Relaxed crystal structures

Sc5Bi4Se (R-3m), relaxed in r2SCAN+rVV10:
{"group": "R-3m", "cell": {"a": 4.148, "c": 51.072}, "sites": [["Se", "3a", 0, 0, 0], ["Sc", "6c", 0, 0, 0.0979], ["Bi", "6c", 0, 0, 0.2011], ["Sc", "6c", 0, 0, 0.3043], ["Bi", "6c", 0, 0, 0.3968], ["Sc", "3b", 0, 0, 0.5]]}

Sc5AsSe4 (I4/m), relaxed in r2SCAN+rVV10:
{"group": "I4/m", "cell": {"a": 8.615, "c": 5.442}, "sites": [["As", "2a", 0, 0, 0], ["Sc", "2b", 0, 0, 0.5], ["Sc", "8h", 0.2908, 0.0982, 0], ["Se", "8h", 0.1982, 0.4026, 0]]}
